Relaxed structures from a DFT study of self-trapped holes (a peroxide at charge +2) in amorphous InGaZnO4 of low density (4.75 g/cm³)

They can include metastable forms and reference structures, such as a clean host or a free molecule. Learned potentials proposed many of the starting structures, and made any amorphous part.

A periodic cell (24 Ga, 24 In, 96 O and 24 Zn atoms, charge +2), relaxed in r2SCAN:
168
Lattice="13.7357 0 0 0 13.7357 0 0 0 13.7357" pbc="T T T"
O 13.139 3.213 0.025
Ga 9.723 1.892 0.065
O 4.668 5.026 0.057
O 12.167 10.11 0.088
O 7.907 1.279 0.226
Ga 9.314 5.075 0.174
O 9.158 9.634 0.156
O 6.631 7.467 0.264
Ga 13.027 11.722 0.27
O 9.12 12.502 0.309
Ga 6.3 5.7 0.531
Zn 2.723 9.436 0.461
Zn 5.189 8.487 0.731
O 10.227 3.55 0.768
O 6.425 11.932 0.791
O 0.996 11.607 0.927
O 11.931 12.988 0.949
Zn 8.308 8.11 1.013
In 1.386 3.37 1.078
O 1.901 5.496 1.107
In 4.301 1.929 1.167
Ga 12.03 3.857 1.445
O 9.143 6.407 1.42
O 1.02 8.901 1.358
Zn 2.055 13.325 1.429
O 0.636 1.015 1.524
O 4.065 13.569 1.504
In 8.346 11.018 1.553
O 11.764 5.691 1.653
In 0.131 6.388 1.663
O 4.215 9.662 1.798
O 9.891 1.101 1.987
Zn 7.878 0.923 2.194
Ga 10.73 13.271 2.333
O 2.814 2.769 2.436
O 0.059 4.224 2.426
O 6.345 5.427 2.368
O 7.744 9.302 2.527
Zn 5.547 12.395 2.559
O 8.164 2.78 2.822
Ga 10.351 6.121 2.788
In 0.896 10.542 2.799
O 5.351 2.674 2.935
O 9.784 11.81 2.927
O 11.708 2.835 2.986
Ga 6.769 3.825 3.145
O 6.691 0 3.274
Zn 0.103 0.223 3.325
Ga 9.903 2.742 3.4
Zn 3.754 4.002 3.407
O 1.518 12.605 3.368
O 13.704 7.1 3.533
O 12.721 10.2 3.508
Ga 4.121 9.662 3.619
O 12.025 13.208 3.705
O 10.514 7.63 3.796
O 9.793 4.715 3.907
Zn 12.316 8.391 3.865
Zn 8.721 8.694 4.02
O 4.676 11.406 3.953
In 5.914 6.616 4.055
In 13.343 3.315 4.192
O 2.319 9.922 4.179
Zn 5.564 1.101 4.297
O 4.191 5.43 4.419
In 11.133 11.184 4.388
O 4.619 8.161 4.546
O 7.839 7.025 4.612
In 3.034 12.361 4.803
O 10.058 1.665 4.909
O 6.869 4.532 4.912
O 3.787 0.547 5.042
O 13.653 1.421 5.003
Zn 11.686 0.626 5.191
Ga 8.6 5.383 5.188
Ga 0.037 6.585 5.295
O 9.802 9.716 5.363
Zn 3.409 6.798 5.489
O 13.635 4.753 5.591
O 1.603 7.415 5.886
O 12.521 7.809 5.856
Zn 1.865 9.583 6.019
O 5.732 1.915 6.105
In 10.527 7.874 6.199
O 11.247 11.889 6.282
Ga 6.661 3.439 6.447
O 2.474 11.412 6.531
Ga 3.88 1.48 6.602
O 9.529 6.14 6.591
O 8.503 3.661 6.697
Zn 0.397 0.932 6.874
In 9.789 2.066 6.895
O 11.517 0.815 7.157
Zn 10.066 10.63 7.217
Zn 13.18 4.085 7.38
O 3.614 6.378 7.425
O 3.451 3.008 7.47
O 11.263 3.566 7.625
O 2.435 0.583 7.656
O 13.631 12.96 7.676
O 1.302 9.113 7.813
Ga 11.8 12.81 7.814
O 6.154 4.262 7.982
In 1.714 6.954 7.969
O 10.096 8.887 8.019
In 9.713 4.893 8.205
O 13.726 5.755 8.172
O 0.112 2.372 8.256
In 1.751 12.238 8.252
In 4.174 4.743 8.489
O 10.409 11.869 8.713
O 1.48 10.103 8.905
O 9.578 1.658 8.965
In 2.134 2.322 8.985
In 11.776 1.986 9.108
O 2.329 4.354 9.512
O 10.875 6.139 9.459
Ga 6.78 3.831 9.696
Ga 12.704 6.062 9.652
O 8.488 4.458 9.812
In 10.744 8.244 9.786
O 12.81 7.93 9.889
O 11.85 13.702 9.881
O 1.932 7.196 10.048
O 6.794 2.025 10.265
O 1.476 12.618 10.278
Ga 10.307 12.629 10.347
O 5.202 4.46 10.414
In 0.794 8.855 10.422
Ga 8.594 1.524 10.491
O 11.613 3.344 10.606
O 3.393 1.833 10.742
Ga 1.621 5.517 10.738
Zn 13.559 13.545 10.697
Zn 9.941 4.156 11.147
O 13.566 5.266 11.09
O 8.838 13.509 11.107
Zn 5.268 1.158 11.192
O 0.435 1.597 11.662
Zn 13.037 3.499 11.819
O 10.76 8.439 11.801
O 10.741 11.501 11.765
O 8.965 2.601 11.995
O 5.733 13.223 11.994
Ga 2.228 1.318 12.114
In 4.14 3.796 12.072
O 2.6 5.183 12.186
O 0.753 9.801 12.203
In 1.704 11.751 12.189
O 10.267 5.537 12.437
O 13.495 12.772 12.541
Zn 11.555 6.829 12.693
Ga 10.538 9.957 12.792
O 11.122 1.086 12.913
In 7.546 13.16 12.945
O 5.345 2.274 12.993
Zn 7.191 2.825 12.951
O 3.374 10.798 12.95
Zn 10.664 12.967 13.045
O 2.63 13.495 12.966
O 2.724 2.581 13.393
O 7.572 4.606 13.535
O 13.187 7.223 13.51
O 3.583 7.836 13.532
In 4.551 12.367 13.492
In 13.086 0.987 13.6
Ga 13.633 8.966 13.637
Ga 3.145 6.129 13.684

A periodic cell (24 Ga, 24 In, 96 O and 24 Zn atoms, charge +2), relaxed in HSE06:
168
Lattice="13.7357 0 0 0 13.7357 0 0 0 13.7357" pbc="T T T"
O 13.139 3.203 0.038
Ga 9.727 1.882 0.08
O 4.658 5.053 0.059
O 9.166 9.64 0.136
O 12.172 10.119 0.054
O 7.915 1.265 0.23
Ga 9.31 5.068 0.181
O 6.627 7.457 0.266
Ga 13.041 11.719 0.268
O 9.109 12.493 0.29
Ga 6.296 5.696 0.546
Zn 2.712 9.448 0.465
Zn 5.16 8.479 0.657
O 10.227 3.545 0.765
O 6.423 11.932 0.775
O 11.932 12.973 0.941
Zn 8.305 8.116 0.997
O 0.99 11.608 0.959
In 1.387 3.379 1.07
O 1.852 5.504 1.051
In 4.294 1.932 1.163
O 9.156 6.414 1.411
O 1.006 8.926 1.359
Zn 2.053 13.314 1.434
O 0.632 0.998 1.523
Ga 12.024 3.843 1.451
In 8.365 11.014 1.534
O 4.064 13.581 1.477
O 11.761 5.667 1.683
In 0.102 6.373 1.664
O 4.21 9.62 1.792
O 9.9 1.092 1.994
Zn 7.892 0.92 2.208
Ga 10.746 13.267 2.329
O 2.826 2.791 2.408
O 0.067 4.202 2.429
O 6.337 5.418 2.382
O 7.774 9.318 2.514
Zn 5.555 12.393 2.548
O 8.17 2.781 2.828
Ga 10.341 6.121 2.793
In 0.884 10.542 2.816
O 5.357 2.667 2.937
O 9.799 11.804 2.912
O 11.692 2.86 3.01
Ga 6.772 3.818 3.158
Zn 0.115 0.215 3.34
O 6.695 13.727 3.277
Ga 9.896 2.759 3.429
Zn 3.779 3.989 3.415
O 1.528 12.597 3.392
O 13.695 7.087 3.527
O 12.721 10.197 3.544
Ga 4.111 9.649 3.605
O 12.025 13.209 3.705
O 10.502 7.625 3.802
O 9.769 4.729 3.917
Zn 12.309 8.38 3.876
O 4.663 11.395 3.931
Zn 8.708 8.695 4.027
In 5.902 6.611 4.058
In 13.338 3.319 4.192
O 2.314 9.914 4.174
Zn 5.583 1.087 4.32
O 4.202 5.424 4.431
In 11.126 11.186 4.386
O 4.621 8.156 4.538
O 7.81 7.029 4.625
In 3.05 12.353 4.807
O 10.049 1.683 4.934
O 6.883 4.512 4.925
O 13.645 1.434 5.001
O 3.808 0.525 5.07
Zn 11.672 0.632 5.184
Ga 8.587 5.403 5.198
Ga 0.038 6.578 5.291
O 9.806 9.713 5.365
Zn 3.418 6.793 5.503
O 13.62 4.747 5.588
O 1.602 7.391 5.887
O 12.506 7.78 5.854
Zn 1.874 9.595 6.02
O 5.752 1.901 6.131
In 10.524 7.88 6.205
O 11.205 11.919 6.263
Ga 6.675 3.428 6.463
O 2.492 11.421 6.538
Ga 3.899 1.46 6.623
O 9.517 6.155 6.6
O 8.508 3.656 6.728
Zn 0.372 0.94 6.886
In 9.802 2.078 6.916
O 11.532 0.83 7.161
Zn 10.037 10.647 7.211
Zn 13.183 4.094 7.391
O 3.618 6.38 7.445
O 3.473 2.998 7.472
O 13.628 12.941 7.645
O 2.449 0.581 7.677
O 11.261 3.573 7.651
O 1.303 9.112 7.808
Ga 11.796 12.815 7.794
O 6.153 4.262 7.986
In 1.722 6.96 7.964
O 10.112 8.899 8.015
In 9.719 4.909 8.207
O 0.006 5.766 8.179
In 1.742 12.237 8.243
O 0.122 2.374 8.269
In 4.183 4.74 8.487
O 10.416 11.883 8.704
O 1.458 10.076 8.877
O 9.585 1.644 8.968
In 2.15 2.326 8.972
In 11.774 1.988 9.12
O 10.898 6.155 9.439
O 2.341 4.352 9.489
Ga 6.788 3.841 9.694
Ga 12.724 6.081 9.655
O 8.497 4.464 9.804
In 10.758 8.246 9.767
O 12.817 7.941 9.923
O 11.857 13.71 9.878
O 1.921 7.198 10.037
O 6.799 2.033 10.253
O 1.456 12.58 10.261
Ga 10.309 12.641 10.335
O 5.207 4.455 10.415
In 0.809 8.858 10.426
Ga 8.59 1.52 10.487
O 11.611 3.328 10.62
O 3.383 1.835 10.735
Ga 1.635 5.51 10.713
Zn 13.559 13.539 10.711
O 13.587 5.254 11.071
O 8.836 13.507 11.096
Zn 5.265 1.167 11.172
Zn 9.938 4.146 11.158
O 0.435 1.586 11.683
Zn 13.04 3.5 11.824
O 10.723 8.458 11.77
O 10.743 11.517 11.751
O 8.958 2.587 11.994
O 5.742 13.237 11.991
Ga 2.232 1.328 12.116
In 4.159 3.81 12.083
O 2.625 5.186 12.153
O 0.772 9.793 12.204
In 1.718 11.753 12.171
O 10.257 5.533 12.447
O 13.52 12.766 12.551
Zn 11.504 6.872 12.694
Ga 10.536 9.973 12.767
O 11.13 1.084 12.938
In 7.546 13.16 12.94
O 2.639 13.494 12.936
O 5.339 2.288 13.001
Zn 7.198 2.816 12.968
O 3.376 10.82 12.954
Zn 10.664 12.966 13.051
O 2.723 2.59 13.389
O 13.135 7.239 13.543
O 3.544 7.844 13.493
In 4.555 12.384 13.474
In 13.095 0.981 13.604
O 7.566 4.598 13.562
Ga 13.632 8.967 13.637
Ga 3.124 6.136 13.659

A periodic cell (24 Ga, 24 In, 96 O and 24 Zn atoms, charge +1, net moment 1 μB), relaxed in HSE06:
168
Lattice="13.7357 0 0 0 13.7357 0 0 0 13.7357" pbc="T T T"
O 4.642 4.998 0.046
O 12.222 10.115 0.014
Ga 9.745 1.873 0.083
O 13.097 3.234 0.079
O 9.19 9.609 0.133
Ga 13.147 11.7 0.148
O 7.938 1.244 0.224
Ga 9.3 5.057 0.203
O 6.607 7.44 0.281
O 9.133 12.46 0.266
Ga 6.266 5.672 0.53
Zn 2.684 9.41 0.457
Zn 5.137 8.459 0.699
O 10.212 3.537 0.796
O 6.419 11.905 0.768
O 12 12.931 0.862
In 1.381 3.343 1.023
O 1.837 5.465 1.029
Zn 8.297 8.094 0.99
O 1.016 11.593 1.003
In 4.254 1.886 1.118
O 9.154 6.403 1.435
O 0.983 8.886 1.376
O 4.008 13.526 1.415
Ga 12.013 3.846 1.492
In 8.353 10.991 1.511
Zn 2.046 13.239 1.545
O 0.637 0.944 1.554
In 0.108 6.344 1.696
O 11.757 5.655 1.773
O 4.165 9.572 1.841
O 9.926 1.051 1.968
Zn 7.916 0.875 2.197
Ga 10.782 13.218 2.248
O 2.81 2.76 2.38
O 0.091 4.171 2.444
O 6.333 5.394 2.369
O 7.775 9.296 2.51
Zn 5.5 12.342 2.538
O 8.161 2.739 2.836
Ga 10.315 6.105 2.836
In 0.871 10.503 2.829
O 5.347 2.639 2.894
O 9.818 11.77 2.852
O 11.673 2.862 3.043
Ga 6.759 3.788 3.141
O 6.688 13.671 3.223
Zn 0.102 0.183 3.367
Ga 9.88 2.759 3.448
Zn 3.774 3.969 3.356
O 1.508 12.554 3.475
O 13.714 7.075 3.56
O 12.718 10.172 3.591
Ga 4.069 9.619 3.651
O 12.007 13.182 3.669
O 10.497 7.612 3.842
Zn 12.311 8.353 3.881
O 9.734 4.713 3.951
Zn 8.688 8.668 4.033
O 4.615 11.37 3.962
In 5.895 6.575 4.054
In 13.345 3.305 4.204
O 2.274 9.893 4.246
Zn 5.591 1.057 4.256
O 4.163 5.413 4.372
In 11.109 11.183 4.364
O 7.798 7.004 4.647
O 4.621 8.128 4.574
O 9.999 1.665 4.94
O 6.834 4.51 4.903
In 3.008 12.29 4.93
O 3.847 0.457 4.99
O 13.589 1.409 4.976
Zn 11.597 0.571 5.173
Ga 8.565 5.367 5.257
Ga 0.041 6.574 5.325
O 9.787 9.724 5.356
Zn 3.419 6.755 5.5
O 13.631 4.743 5.597
O 1.615 7.392 5.925
O 12.522 7.8 5.883
O 5.724 1.914 6.055
Zn 1.801 9.565 6.099
In 10.527 7.899 6.208
O 11.109 12.018 6.211
Ga 6.644 3.428 6.445
Ga 3.869 1.434 6.526
O 9.511 6.188 6.625
O 8.487 3.721 6.681
O 2.44 11.345 6.687
Zn 0.355 0.905 6.83
In 9.793 2.139 6.908
O 11.501 0.852 7.155
Zn 10.003 10.691 7.175
O 2.369 0.53 7.357
Zn 13.202 4.091 7.406
O 3.63 6.249 7.425
O 3.485 2.852 7.579
O 11.239 3.62 7.641
O 13.593 12.885 7.606
Ga 11.774 12.837 7.78
O 6.13 4.21 7.993
In 1.767 6.855 7.975
O 10.12 8.953 8.001
O 1.221 9.09 7.959
O 13.714 5.8 8.146
O 0.071 2.368 8.203
In 9.753 4.976 8.248
In 1.734 12.415 8.367
In 4.138 4.613 8.544
O 10.419 11.885 8.694
O 9.571 1.692 8.955
In 2.085 2.122 9
In 11.77 2.015 9.091
O 10.941 6.246 9.448
O 2.249 4.285 9.47
Ga 6.794 3.858 9.705
Ga 12.773 6.202 9.653
In 10.83 8.345 9.747
O 8.506 4.496 9.809
O 12.895 8.077 9.838
O 11.843 13.734 9.879
O 1.575 0.224 9.969
O 1.908 7.214 10.017
O 1.637 11.032 9.958
In 0.934 9.066 10.218
O 6.828 2.054 10.279
Ga 10.329 12.644 10.33
O 5.221 4.482 10.436
Ga 8.61 1.53 10.492
O 11.614 3.329 10.622
Zn 13.547 0.036 10.737
Ga 1.632 5.51 10.701
O 3.528 1.972 10.779
O 13.569 5.314 11.07
O 8.859 13.513 11.087
Zn 5.304 1.156 11.201
Zn 9.945 4.139 11.171
O 10.75 11.5 11.733
Zn 13.046 3.531 11.836
O 10.758 8.457 11.757
Ga 2.225 1.217 11.926
O 0.38 1.698 11.859
O 8.979 2.587 12.008
In 1.81 11.601 11.97
O 5.79 13.202 11.96
In 4.122 3.724 12.06
O 2.613 5.142 12.138
O 0.842 9.643 12.212
O 13.661 12.689 12.407
O 10.239 5.524 12.466
O 2.745 13.359 12.627
Zn 11.495 6.856 12.681
Ga 10.574 9.962 12.777
O 11.15 1.074 12.942
In 7.563 13.145 12.94
O 5.367 2.26 13.033
Zn 7.207 2.805 12.983
O 3.421 10.736 12.964
Zn 10.686 12.954 13.024
O 2.689 2.446 13.361
In 4.546 12.352 13.41
O 3.546 7.796 13.529
In 13.108 1 13.645
O 7.562 4.592 13.564
Ga 3.119 6.089 13.641
O 13.084 7.19 13.605
Ga 13.65 8.898 13.603
